Relaxed structures from a DFT study of a Si dangling bond (backed by two Si and one Ge) near the interface of nitrided SiO2 on Si0.75Ge0.25(110) strained to Si

They can include metastable forms and reference structures, such as a clean host or a free molecule. Learned potentials proposed many of the starting structures, and made any amorphous part.

A reaction's end (Ge24H5N8O68Si131, net moment 1 μB), relaxed in HSE06:
236
Lattice="10.8886 0 0 0 11.5491 0 -0.7137 -0.4219 31.6983" pbc="T T T"
Si 1.352 7.777 0.526
Si 2.518 5.645 0.687
Si 7.752 1.769 0.874
Si 7.963 5.511 0.93
Si 6.697 7.491 0.913
Si 2.815 9.543 0.894
Si 6.546 11.334 0.938
Si 7.967 9.451 1.039
Si 1.246 11.351 1.005
Si 2.344 1.891 1.08
Si 1.068 3.859 1.104
Si 6.513 3.698 1.157
Ge 10.798 7.607 2.62
Si 9.311 1.781 2.717
Si 3.777 5.726 2.745
Si 9.318 5.696 2.832
Si 3.788 1.747 2.936
Ge 5.311 7.535 2.869
Si 3.962 9.499 2.903
Si 9.352 9.514 2.909
Si 5.224 11.43 2.884
Si 10.716 11.421 2.896
Ge 5.099 3.748 3.012
Si 10.592 3.756 2.953
Si 7.949 1.809 4.679
Si 2.497 5.677 4.724
Si 1.133 7.568 4.729
Si 1.145 3.76 4.802
Si 6.629 3.755 4.839
Si 7.988 5.684 4.787
Ge 2.518 9.497 4.806
Si 6.588 11.461 4.792
Ge 2.469 1.786 4.889
Si 6.606 7.552 4.86
Ge 7.97 9.505 4.851
Si 1.092 11.411 4.858
Ge 9.283 1.789 6.684
Si 3.89 5.659 6.657
Si 9.326 5.699 6.715
Si 10.684 7.602 6.694
Ge 3.916 1.817 6.835
Si 5.289 3.768 6.76
Ge 10.702 3.761 6.767
Si 5.236 7.583 6.759
Si 3.903 9.51 6.765
Si 9.317 9.496 6.814
Si 5.283 11.411 6.762
Si 10.66 11.397 6.77
Ge 2.526 5.668 8.636
Si 1.144 7.614 8.639
Si 7.945 1.801 8.675
Si 1.162 3.715 8.729
Si 6.601 3.72 8.688
Ge 7.959 5.677 8.671
Si 6.569 7.614 8.704
Si 2.545 9.489 8.685
Si 7.965 9.506 8.734
Ge 1.157 11.432 8.713
Si 6.615 11.423 8.703
Si 2.526 1.829 8.772
Si 9.311 1.798 10.602
Si -0.182 3.688 10.643
Ge 5.232 3.742 10.64
Si 3.884 5.701 10.595
Si -0.164 7.641 10.614
Si 5.237 7.6 10.637
Si 3.846 9.476 10.642
Si -0.216 -0.114 10.669
Ge 5.226 -0.126 10.673
Si 3.837 1.812 10.706
Ge 9.376 5.671 10.653
Si 9.328 9.518 10.655
Si 7.948 1.799 12.519
Ge 2.487 5.68 12.525
Si 1.171 -0.121 12.575
Si 1.148 3.694 12.574
Si 6.603 3.697 12.582
Ge 7.943 5.67 12.629
Si 1.122 7.642 12.585
Si 6.561 7.607 12.574
Si 2.531 9.52 12.587
Ge 7.972 9.519 12.637
Si 6.588 -0.088 12.654
Si 2.527 1.788 12.656
Ge -0.171 -0.146 14.548
Ge 9.285 1.806 14.487
Si 5.239 3.672 14.476
Si -0.236 3.753 14.461
Ge 3.945 5.666 14.475
Si -0.219 7.603 14.531
Si 5.272 7.655 14.517
Si 3.91 9.562 14.506
Si 5.296 -0.111 14.641
Si 3.87 1.77 14.614
Si 9.34 5.676 14.564
Si 9.314 9.499 14.626
Si 1.131 3.745 16.329
Si 6.532 3.701 16.398
Si 2.519 5.608 16.355
Ge 1.28 7.623 16.396
Si 6.664 7.673 16.412
Si 2.594 9.595 16.436
Si 2.426 1.825 16.502
Ge 7.917 1.791 16.517
Ge 7.909 5.651 16.497
Si 1.124 -0.129 16.551
Si 8.069 9.526 16.632
Si 6.573 -0.196 16.678
Si 3.926 5.645 18.178
Si 5.22 7.569 18.206
Si 9.42 1.901 18.331
Si 5.209 3.716 18.302
Si -0.137 3.814 18.27
Si 9.44 5.724 18.307
Si 3.727 1.797 18.447
Si -0.005 7.524 18.367
Si 3.792 9.38 18.443
Si -0.239 -0.061 18.513
Si 5.038 -0.103 18.551
Si 9.481 9.395 18.59
O 0.944 3.987 19.512
O 6.331 3.993 19.511
O 3.191 5.855 19.636
O 2.732 8.909 19.629
O 5.961 7.463 19.667
O 0.7 0.242 19.825
O 9.067 5.936 19.92
H 8.237 0.372 19.986
N 0.647 7.107 19.975
O 8.635 9.016 19.96
H 7.887 -0.265 20.15
O 5.558 0.388 20.086
N 3.129 1.442 20.103
Si 1.855 8.08 20.736
Si 1.638 1.064 20.843
Si 10.283 6.354 20.95
Si 4.579 1.3 21.047
Si 1.042 3.929 21.135
Si 5.994 4.037 21.104
Si 3.443 5.694 21.229
Si 5.918 7.14 21.244
O 4.939 2.852 21.314
O 0.881 2.358 21.489
N 5.189 5.553 21.512
Si 8.541 8.469 21.489
O 2.506 4.439 21.65
O 1.116 9.249 21.591
O 7.421 7.331 21.728
N -0.223 4.9 21.812
O 7.321 3.558 21.913
N 2.829 7.176 21.892
O 9.833 7.584 21.916
O 1.993 0.128 22.098
O 5.142 8.304 22.068
O 8.283 9.784 22.369
O 4.655 0.681 22.53
O 8.261 0.927 22.58
Si 1.715 10.231 22.717
Si 7.803 2.443 23.014
Si 3.813 8.14 22.973
O 3.09 9.557 23.241
Si 8.046 11.034 23.346
Si 10.009 4.526 23.376
O 9.167 3.132 23.576
Si 5.51 0.774 23.902
O 6.474 2.121 23.948
O 8.991 5.68 23.865
O 0.676 10.419 23.904
O 6.535 11.062 23.937
O 0.476 4.481 24.273
O 4.246 7.591 24.438
O 9.059 10.831 24.577
O 6.754 6.852 24.745
O 4.422 0.681 25.106
Si -0.332 10.608 25.119
Si 8.163 6.166 25.173
Si 5.329 7.001 25.493
O 0.794 6.808 25.629
Si 0.925 5.176 25.652
O 4.795 5.554 25.91
O 9.05 7.298 25.903
O 0.048 0.391 25.961
O 2.39 4.625 26.063
H 7.884 5.032 26.061
O -0.192 9.293 26.057
Si -0.362 7.716 26.372
Si 4.149 -0.056 26.522
O 5.006 10.149 26.538
O -0.235 4.735 26.693
Si 3.824 4.706 26.845
O 5.54 7.759 26.92
O 2.63 11.05 26.926
O 4.665 3.334 27.07
Si -0.425 0.786 27.454
O 8.98 0.143 27.609
O 4.707 0.855 27.718
O -0.435 2.365 27.713
Si 5.631 9.188 27.659
O 7.157 9.664 27.893
O -0.265 7.462 27.966
Si -0.181 3.914 28.064
Si 4.847 2.326 28.324
O 3.56 5.346 28.312
Si 1.914 10.726 28.358
O 0.63 0.133 28.502
O 1.507 9.185 28.621
Si 8.214 10.659 28.586
O 1.269 4.158 28.71
O 9.613 4.525 29.083
O 4.813 9.221 29.086
O 6.2 2.291 29.209
Si 0.701 7.884 29.184
O 3.64 2.73 29.299
Si 2.315 5.216 29.349
O 9.354 9.738 29.256
O 1.751 6.709 29.483
O 2.973 11.05 29.555
O 7.447 0 29.691
O 8.598 2.393 30.011
Si 7.259 1.528 30.198
Si 4.006 10.009 30.27
Si 9.136 3.84 30.463
H 2.695 0.986 30.728
N -0.093 8.037 30.72
Si 9.685 9.349 30.782
Si 3.427 3.108 30.854
N 2.645 4.653 30.936
O 8.089 4.808 31.221
O 4.987 10.878 31.208
O 3.127 9.075 31.269
N 2.612 1.738 31.404
O -0.507 3.514 31.41
H 5.091 7.117 31.42
O 4.87 3.344 31.515
O 8.298 8.94 31.473
O -0.558 10.665 31.483

A reaction's end (Ge24H5N8O68Si131, net moment 1 μB), relaxed in HSE06:
236
Lattice="10.8886 0 0 0 11.5491 0 -0.7137 -0.4219 31.6983" pbc="T T T"
Si 1.351 7.776 0.521
Si 2.517 5.643 0.683
Si 7.749 1.768 0.873
Si 7.959 5.51 0.927
Si 6.695 7.491 0.912
Si 2.813 9.543 0.892
Si 6.545 11.332 0.934
Si 7.966 9.45 1.036
Si 1.243 11.35 1.006
Si 2.34 1.889 1.079
Si 1.065 3.859 1.103
Si 6.51 3.697 1.155
Ge 10.796 7.606 2.616
Si 9.307 1.781 2.718
Si 3.775 5.725 2.743
Si 9.314 5.696 2.83
Si 3.785 1.746 2.935
Ge 5.308 7.535 2.868
Si 3.959 9.499 2.902
Si 9.348 9.513 2.907
Si 5.222 11.429 2.881
Si 10.712 11.421 2.896
Ge 5.097 3.748 3.011
Si 10.588 3.756 2.952
Si 7.945 1.809 4.68
Si 2.494 5.677 4.722
Si 1.129 7.568 4.727
Si 1.141 3.76 4.801
Si 6.625 3.755 4.84
Si 7.984 5.684 4.787
Ge 2.514 9.497 4.806
Si 6.584 11.461 4.791
Ge 2.465 1.786 4.888
Si 6.602 7.553 4.861
Ge 7.967 9.505 4.851
Si 1.089 11.411 4.859
Ge 9.279 1.789 6.686
Si 3.885 5.66 6.657
Si 9.322 5.7 6.715
Si 10.68 7.603 6.694
Ge 3.91 1.818 6.836
Si 5.284 3.768 6.76
Ge 10.698 3.762 6.766
Si 5.231 7.584 6.76
Si 3.898 9.511 6.768
Si 9.313 9.497 6.814
Si 5.278 11.412 6.761
Si 10.656 11.398 6.772
Ge 2.521 5.668 8.636
Si 1.139 7.615 8.641
Ge 1.151 -0.116 8.718
Si 7.94 1.802 8.679
Si 1.156 3.716 8.73
Si 6.596 3.721 8.689
Ge 7.954 5.678 8.672
Si 6.565 7.616 8.705
Si 2.54 9.491 8.689
Si 7.96 9.507 8.734
Si 6.61 11.424 8.702
Si 2.52 1.83 8.775
Si 9.303 1.799 10.608
Si -0.19 3.69 10.643
Ge 5.228 3.743 10.642
Si 3.881 5.702 10.595
Si -0.171 7.643 10.615
Si 5.233 7.602 10.639
Si 3.842 9.478 10.647
Si -0.224 -0.112 10.675
Ge 5.223 -0.124 10.674
Si 3.833 1.813 10.708
Ge 9.367 5.674 10.656
Si 9.32 9.519 10.656
Si 7.944 1.801 12.53
Ge 2.48 5.683 12.521
Si 1.165 -0.119 12.581
Si 1.144 3.696 12.57
Si 6.596 3.697 12.587
Ge 7.934 5.673 12.635
Si 1.119 7.645 12.584
Si 6.547 7.612 12.583
Si 2.525 9.524 12.593
Ge 7.964 9.519 12.639
Si 6.582 -0.087 12.657
Si 2.521 1.789 12.659
Ge 9.288 1.807 14.492
Si 5.224 3.672 14.476
Si -0.235 3.753 14.458
Ge 3.934 5.665 14.473
Si -0.219 7.604 14.532
Si 5.248 7.66 14.523
Si 3.886 9.573 14.525
Ge -0.168 -0.145 14.561
Si 5.286 -0.108 14.642
Si 3.855 1.767 14.624
Si 9.341 5.677 14.564
Si 9.315 9.5 14.621
Si 1.131 3.735 16.328
Si 6.526 3.712 16.391
Si 2.515 5.602 16.357
Ge 1.289 7.623 16.393
Si 6.651 7.676 16.409
Si 2.412 1.804 16.52
Ge 7.921 1.81 16.506
Ge 7.906 5.66 16.491
Si 2.567 9.619 16.465
Si 1.062 -0.129 16.602
Si 8.056 9.53 16.612
Si 6.58 -0.18 16.668
Si 3.924 5.649 18.178
Si 5.215 7.575 18.209
Si 5.212 3.726 18.299
Si -0.131 3.82 18.26
Si 9.44 5.722 18.301
Si 3.752 1.794 18.444
Si 9.323 1.978 18.413
Si 0.021 7.5 18.366
Si 3.797 9.393 18.454
Si 5.075 -0.096 18.553
Si 9.448 9.315 18.56
Si -0.382 -0.022 18.66
O 0.951 4 19.503
O 6.327 4.013 19.512
H 8.45 2.131 19.606
O 3.197 5.858 19.639
O 2.747 8.911 19.645
O 5.953 7.457 19.671
H 9.342 11.198 19.679
O 0.804 0.258 19.758
O 9.079 5.918 19.918
O 8.598 8.927 19.917
N 0.658 7.103 19.979
O 5.64 0.41 20.069
N 3.187 1.438 20.108
Si 1.864 8.08 20.744
Si 1.688 1.062 20.827
Si 10.292 6.341 20.948
Si 4.638 1.296 21.04
Si 1.055 3.923 21.125
Si 6.007 4.045 21.108
Si 3.448 5.691 21.232
Si 5.916 7.133 21.247
O 4.976 2.846 21.335
O 0.907 2.349 21.463
N 5.189 5.55 21.52
Si 8.534 8.44 21.468
O 2.516 4.432 21.646
O 1.12 9.246 21.599
O 7.42 7.305 21.736
N -0.211 4.889 21.809
O 7.343 3.577 21.91
N 2.834 7.172 21.899
O 9.833 7.572 21.907
O 2.016 0.123 22.086
O 5.15 8.301 22.072
O 8.291 9.78 22.313
O 4.689 0.656 22.515
O 8.253 0.918 22.51
Si 1.735 10.232 22.714
Si 7.819 2.432 22.985
Si 3.823 8.135 22.977
O 3.107 9.555 23.238
Si 8.061 11.028 23.292
Si 10.018 4.506 23.37
O 9.191 3.101 23.554
Si 5.537 0.756 23.89
O 6.502 2.103 23.932
O 8.991 5.652 23.861
O 0.714 10.43 23.913
O 6.563 11.046 23.918
O 0.482 4.47 24.273
O 4.252 7.586 24.442
O 9.086 10.838 24.515
O 6.757 6.835 24.742
O 4.448 0.667 25.095
Si -0.324 10.611 25.101
Si 8.166 6.148 25.168
Si 5.335 6.992 25.494
Si 0.926 5.172 25.649
O 0.795 6.805 25.622
O 4.798 5.546 25.912
O 9.053 7.285 25.89
O 0.039 0.391 25.953
O -0.204 9.291 26.036
O 2.391 4.623 26.063
H 7.887 5.018 26.062
Si -0.363 7.714 26.36
Si 4.158 -0.062 26.512
O 5.005 10.137 26.535
O -0.234 4.734 26.691
Si 3.824 4.7 26.845
O 5.55 7.75 26.921
O 2.635 11.054 26.915
O 4.663 3.327 27.067
Si -0.428 0.783 27.448
O 8.977 0.141 27.605
O 4.716 0.848 27.709
O -0.439 2.362 27.709
Si 5.633 9.18 27.659
O 7.157 9.661 27.893
O -0.267 7.468 27.956
Si -0.182 3.91 28.061
Si 4.847 2.319 28.321
O 3.561 5.339 28.313
Si 1.918 10.725 28.346
O 0.632 0.13 28.49
O 1.511 9.183 28.609
Si 8.213 10.658 28.584
O 1.268 4.152 28.707
O 9.612 4.523 29.08
O 4.813 9.214 29.085
O 6.199 2.287 29.208
Si 0.701 7.885 29.174
O 3.639 2.719 29.296
Si 2.312 5.213 29.345
O 9.355 9.738 29.254
O 1.747 6.706 29.473
O 2.976 11.048 29.545
O 7.448 -0.002 29.691
O 8.597 2.392 30.01
Si 7.258 1.526 30.197
Si 4.005 10.006 30.265
Si 9.134 3.84 30.461
H 2.688 0.983 30.726
N -0.09 8.037 30.712
Si 3.424 3.103 30.849
Si 9.686 9.348 30.779
N 2.643 4.65 30.932
O 8.087 4.808 31.219
O 4.986 10.876 31.204
O 3.123 9.076 31.265
N 2.606 1.735 31.401
O -0.509 3.514 31.408
H 5.087 7.117 31.42
O 4.865 3.339 31.513
O 8.3 8.936 31.471
O -0.56 10.664 31.483
